Relaxed point defects in GdYO2 (P63/mmc)

Each is one defect in a periodic cell, named by the atoms that it adds and removes. Nearby atoms may have rearranged, and its site needn't be the most stable one. Unless it was free, the lattice is the bulk crystal's, which may come from another functional.

One interstitial As atom (AsGd16O32Y16, net moment 0.3 μB), relaxed in r2SCAN with the lattice free:
65
Lattice="-7.2214 -6.2886 0 -14.4429 0 0 7.2215 12.5771 -13.032" pbc="T T T"
Y -10.816 6.301 -13.004
Y -7.209 6.267 -12.996
Y -3.622 6.267 -12.996
Y -0.015 6.301 -13.004
Y -9.027 9.437 -12.968
Y -1.805 9.437 -12.968
Y 1.806 9.415 -12.976
O -7.157 8.412 -12.058
O -3.675 8.412 -12.058
O -5.416 11.465 -12.077
O -1.78 11.542 -11.967
O 5.391 11.542 -11.967
O -10.832 8.382 -11.943
O 0 8.382 -11.943
O 1.806 11.482 -11.927
Gd -12.637 5.189 -9.83
Gd -9.027 5.248 -9.763
Gd -1.805 5.248 -9.763
Gd -7.192 8.38 -9.817
Gd -3.64 8.38 -9.817
Gd -5.416 5.189 -9.696
Gd 0.03 8.38 -9.71
Gd 3.582 8.38 -9.71
O -14.443 2.094 -7.583
O -10.832 2.094 -7.583
O -12.637 5.193 -7.599
O -9.052 5.253 -7.56
O -1.78 5.253 -7.56
O -7.157 2.123 -7.468
O -3.675 2.123 -7.468
O -5.416 5.176 -7.449
Y -12.637 3.126 -6.551
Y -9.027 3.149 -6.558
Y -1.805 3.149 -6.558
Y -14.458 0.013 -6.522
Y -10.816 0.013 -6.522
Y -10.844 6.267 -6.53
Y 0.012 6.267 -6.53
Y -5.416 3.151 -6.196
O -5.416 0.851 -5.471
O -12.637 1.049 -5.484
O -9.003 1.066 -5.473
O -1.829 1.066 -5.473
O -10.84 4.156 -5.478
O 0.008 4.156 -5.478
O -7.403 4.296 -5.468
O -3.428 4.296 -5.468
As -12.637 -3.111 -3.247
Gd -18.114 -2.245 -3.247
Gd -7.161 -2.245 -3.247
Gd -14.895 -1.791 -3.247
Gd -10.379 -1.791 -3.247
Gd -5.416 0.574 -3.247
Gd -12.637 1.002 -3.247
Gd -8.883 1.201 -3.247
Gd -1.949 1.201 -3.247
O -19.859 -5.24 -1.01
O -16.224 -5.223 -1.021
O -9.05 -5.223 -1.021
O -7.213 -2.133 -1.016
O -3.618 -2.133 -1.016
O -14.625 -1.992 -1.027
O -10.65 -1.992 -1.027
O -5.416 0.851 -1.024
Y -12.637 -3.138 -0.298
